Relaxed structures from a DFT study of MoOBr3 adsorbed on Mo/N-terminated β-Mo2N(001)

They can include metastable forms and reference structures, such as a clean host or a free molecule. Learned potentials proposed many of the starting structures, and made any amorphous part.

A slab (Br3Mo73N36O), relaxed in rev-vdW-DF2 with the first 72 atoms held:
113
Lattice="12.0037 0 0 -3.0009 9.0027 0 0 0 25" pbc="T T F"
Mo 1.511 1.5 6
Mo 7.512 1.5 6
Mo -1.49 4.501 6
Mo 4.511 4.501 6
Mo 1.51 7.502 6
Mo 7.512 7.502 6
N 0.01 0 6.094
N 6.012 0 6.094
N 3.011 3.001 6.094
N 9.013 3.001 6.094
N 0.01 6.002 6.094
N 6.012 6.002 6.094
Mo 4.511 1.5 6.188
Mo 10.513 1.5 6.188
Mo 1.511 4.501 6.188
Mo 7.512 4.501 6.188
Mo -1.49 7.502 6.188
Mo 4.511 7.502 6.188
Mo 3.011 0 7.997
Mo 9.013 0 7.997
Mo 0.01 3.001 7.997
Mo 6.012 3.001 7.997
Mo 3.011 6.002 7.997
Mo 9.013 6.002 7.997
N 1.511 1.5 8.091
N 7.512 1.5 8.091
N -1.49 4.501 8.091
N 4.511 4.501 8.091
N 1.51 7.502 8.091
N 7.512 7.502 8.091
Mo 0.01 0 8.185
Mo 6.012 0 8.185
Mo 3.011 3.001 8.185
Mo 9.013 3.001 8.185
Mo 0.01 6.002 8.185
Mo 6.012 6.002 8.185
Mo 4.511 1.5 9.993
Mo 10.513 1.5 9.993
Mo 1.511 4.501 9.993
Mo 7.512 4.501 9.993
Mo -1.49 7.502 9.993
Mo 4.511 7.502 9.993
N 3.011 0 10.088
N 9.013 0 10.088
N 0.01 3.001 10.088
N 6.012 3.001 10.088
N 3.011 6.002 10.088
N 9.013 6.002 10.088
Mo 1.511 1.5 10.182
Mo 7.512 1.5 10.182
Mo -1.49 4.501 10.182
Mo 4.511 4.501 10.182
Mo 1.51 7.502 10.182
Mo 7.512 7.502 10.182
Mo 0.01 0 11.99
Mo 6.012 0 11.99
Mo 3.011 3.001 11.99
Mo 9.013 3.001 11.99
Mo 0.01 6.002 11.99
Mo 6.012 6.002 11.99
N 4.511 1.5 12.084
N 10.513 1.5 12.084
N 1.511 4.501 12.084
N 7.512 4.501 12.084
N -1.49 7.502 12.084
N 4.511 7.502 12.084
Mo 3.011 0 12.178
Mo 9.013 0 12.178
Mo 0.01 3.001 12.178
Mo 6.012 3.001 12.178
Mo 3.011 6.002 12.178
Mo 9.013 6.002 12.178
N 5.996 0.013 14.048
N 9.014 2.997 14.04
N 6.002 6.014 14.048
N -2.978 8.993 14.049
Mo 7.522 1.527 14.148
N 3.01 3.003 14.053
Mo 4.529 4.514 14.133
Mo 10.495 4.492 14.132
N 0.012 6 14.051
Mo 7.505 7.478 14.136
Mo 1.517 1.499 14.161
Mo 7.518 4.494 14.247
Mo -1.463 7.525 14.25
Mo 1.505 7.5 14.16
Mo 4.481 1.482 14.252
Mo 10.506 1.481 14.258
Mo 1.515 4.508 14.262
Mo 4.504 7.524 14.255
Mo 0.012 0.041 16.039
Mo 3.008 0.003 15.964
Mo 9.011 0.001 15.968
Mo 0.016 3.002 15.967
Mo 2.967 2.991 16.048
Mo 0.042 6.017 16.046
Mo 3.001 6.003 15.977
Mo 3.003 8.978 16.037
Mo 6.023 3.033 16.063
Mo 6.073 5.958 16.13
Mo 8.995 5.976 16.058
Mo 8.937 3.057 16.18
N -1.431 4.487 16.226
N 4.445 4.516 16.221
N 7.519 7.559 16.23
N 7.504 1.452 16.254
N 1.515 1.49 16.361
N 1.5 7.519 16.354
Mo 7.576 4.456 18.116
O 8.856 3.148 18.182
Br 9.313 6.281 18.648
Br 5.717 2.755 18.656
Br 5.74 6.312 18.707

A slab (Br3Mo73N36O), relaxed in rev-vdW-DF2 with the first 72 atoms held:
113
Lattice="12.0037 0 0 -3.0009 9.0027 0 0 0 25" pbc="T T F"
Mo 1.511 1.5 6
Mo 7.512 1.5 6
Mo -1.49 4.501 6
Mo 4.511 4.501 6
Mo 1.51 7.502 6
Mo 7.512 7.502 6
N 0.01 0 6.094
N 6.012 0 6.094
N 3.011 3.001 6.094
N 9.013 3.001 6.094
N 0.01 6.002 6.094
N 6.012 6.002 6.094
Mo 4.511 1.5 6.188
Mo 10.513 1.5 6.188
Mo 1.511 4.501 6.188
Mo 7.512 4.501 6.188
Mo -1.49 7.502 6.188
Mo 4.511 7.502 6.188
Mo 3.011 0 7.997
Mo 9.013 0 7.997
Mo 0.01 3.001 7.997
Mo 6.012 3.001 7.997
Mo 3.011 6.002 7.997
Mo 9.013 6.002 7.997
N 1.511 1.5 8.091
N 7.512 1.5 8.091
N -1.49 4.501 8.091
N 4.511 4.501 8.091
N 1.51 7.502 8.091
N 7.512 7.502 8.091
Mo 0.01 0 8.185
Mo 6.012 0 8.185
Mo 3.011 3.001 8.185
Mo 9.013 3.001 8.185
Mo 0.01 6.002 8.185
Mo 6.012 6.002 8.185
Mo 4.511 1.5 9.993
Mo 10.513 1.5 9.993
Mo 1.511 4.501 9.993
Mo 7.512 4.501 9.993
Mo -1.49 7.502 9.993
Mo 4.511 7.502 9.993
N 3.011 0 10.088
N 9.013 0 10.088
N 0.01 3.001 10.088
N 6.012 3.001 10.088
N 3.011 6.002 10.088
N 9.013 6.002 10.088
Mo 1.511 1.5 10.182
Mo 7.512 1.5 10.182
Mo -1.49 4.501 10.182
Mo 4.511 4.501 10.182
Mo 1.51 7.502 10.182
Mo 7.512 7.502 10.182
Mo 0.01 0 11.99
Mo 6.012 0 11.99
Mo 3.011 3.001 11.99
Mo 9.013 3.001 11.99
Mo 0.01 6.002 11.99
Mo 6.012 6.002 11.99
N 4.511 1.5 12.084
N 10.513 1.5 12.084
N 1.511 4.501 12.084
N 7.512 4.501 12.084
N -1.49 7.502 12.084
N 4.511 7.502 12.084
Mo 3.011 0 12.178
Mo 9.013 0 12.178
Mo 0.01 3.001 12.178
Mo 6.012 3.001 12.178
Mo 3.011 6.002 12.178
Mo 9.013 6.002 12.178
N 0.003 0.004 14.041
N 8.999 3.011 14.048
N 0.015 5.994 14.041
N 6.01 0 14.056
Mo 1.508 1.473 14.146
N 3.024 2.987 14.053
Mo -1.475 4.509 14.123
N 6.009 6.002 14.053
Mo 1.489 7.497 14.142
Mo 7.514 7.52 14.119
Mo 7.5 1.507 14.162
Mo 4.521 4.497 14.162
Mo 7.468 4.466 14.248
Mo -1.485 7.507 14.233
Mo 4.542 1.522 14.254
Mo 10.517 1.525 14.254
Mo 1.509 4.475 14.255
Mo 4.513 7.506 14.267
Mo 9.006 0.001 15.97
Mo 0.012 3.006 15.966
Mo 3.029 3.028 16.043
Mo 6.018 3.007 15.973
Mo 8.999 2.972 16.037
Mo 3.03 6.006 15.97
Mo 5.976 5.986 16.047
Mo 6.049 0.013 16.052
Mo -0.037 6.05 16.111
Mo 9.042 6.042 16.096
Mo -2.931 8.972 16.111
Mo 0 8.981 16.084
N 1.517 1.557 16.241
N 10.512 4.449 16.229
N 1.581 7.486 16.23
N 7.446 7.522 16.217
N 7.504 1.515 16.358
N 4.523 4.488 16.361
O 9.134 6.136 18.095
Mo -1.575 7.417 18.078
Br 3.263 0.235 18.681
Br 11.702 0.271 18.687
Br 0.271 5.678 18.687
